Relaxed surfaces of Co2TiSn (Fm-3m)

Miller indices refer to the conventional cell with roughly a = 6.1 Å. A slab's termination, or an adsorbate's site, needn't be the most stable one. Unless it was free, the lattice is the bulk crystal's, which may come from another functional.

A (110) slab (8 Co, 4 Sn and 4 Ti atoms, net moment 6.7 μB), relaxed in r2SCAN:
16
Lattice="4.2826 0 0 0 6.0565 0 0 0 21.1239" pbc="T T F"
Sn 0 3.028 7.116
Ti 0 0 7.428
Co 2.141 1.52 7.483
Co 2.141 4.536 7.483
Co 0 1.52 9.422
Co 0 4.536 9.422
Ti 2.141 3.028 9.452
Sn 2.141 0 9.559
Sn 0 3.028 11.565
Ti 0 0 11.672
Co 2.141 1.508 11.702
Co 2.141 4.548 11.702
Co 0 1.508 13.641
Co 0 4.548 13.641
Ti 2.141 3.028 13.696
Sn 2.141 0 14.008

A (110) slab with F added as an adsorbate (16 Co, 1 F, 8 Sn and 8 Ti atoms, net moment 13.8 μB), relaxed in r2SCAN with the first 16 atoms held:
33
Lattice="4.2826 6.0565 0 -4.2826 6.0565 0 0 0 21.1239" pbc="T T F"
Sn 0 3.028 5.866
Sn 0 9.085 5.866
Ti 0 0 6.178
Co -2.141 4.536 6.233
Co 2.141 4.536 6.233
Ti 0 6.056 6.178
Co -2.141 7.577 6.233
Co 2.141 7.577 6.233
Co 0 1.52 8.172
Ti -2.141 3.028 8.202
Ti 2.141 3.028 8.202
Co 0 4.536 8.172
Co 0 7.577 8.172
Co 0 10.593 8.172
Sn -2.141 6.056 8.309
Sn 2.141 6.056 8.309
Sn 0.04 3.028 10.324
Sn -0.04 9.085 10.324
Ti 0 0 10.413
Co -2.141 4.521 10.435
Co 2.141 4.577 10.446
Ti 0 6.056 10.413
Co -2.141 7.536 10.446
Co 2.141 7.592 10.435
Co 0.006 1.498 12.374
Ti -2.141 3.028 12.413
Co 0.006 4.558 12.374
Co -0.006 7.555 12.374
Co -0.006 10.615 12.374
Ti 2.141 3.028 12.7
Sn -2.141 6.019 12.688
Sn 2.141 6.094 12.688
F 2.141 3.028 14.49

A (110) slab with F added as an adsorbate (16 Co, 1 F, 8 Sn and 8 Ti atoms, net moment 14.8 μB), relaxed in r2SCAN with the first 16 atoms held:
33
Lattice="4.2826 6.0565 0 -4.2826 6.0565 0 0 0 21.1239" pbc="T T F"
Sn 0 3.028 5.866
Sn 0 9.085 5.866
Ti 0 0 6.178
Co -2.141 4.536 6.233
Co 2.141 4.536 6.233
Ti 0 6.056 6.178
Co -2.141 7.577 6.233
Co 2.141 7.577 6.233
Co 0 1.52 8.172
Ti -2.141 3.028 8.202
Ti 2.141 3.028 8.202
Co 0 4.536 8.172
Co 0 7.577 8.172
Co 0 10.593 8.172
Sn -2.141 6.056 8.309
Sn 2.141 6.056 8.309
Sn -0.014 3.029 10.306
Sn 0.015 9.086 10.311
Co 2.139 4.546 10.449
Ti -0.002 6.065 10.417
Co -2.143 7.569 10.447
Ti -0.002 12.107 10.418
Co -2.138 4.558 10.473
Co 2.145 7.556 10.472
Co -0.02 1.535 12.422
Ti 2.092 3.028 12.421
Co -0.018 4.522 12.424
Co -0.017 7.58 12.397
Co -0.015 10.584 12.403
Ti -2.075 3.027 12.508
Sn 2.14 6.018 12.715
Sn -2.144 6.096 12.712
F 0.882 9.097 13.889
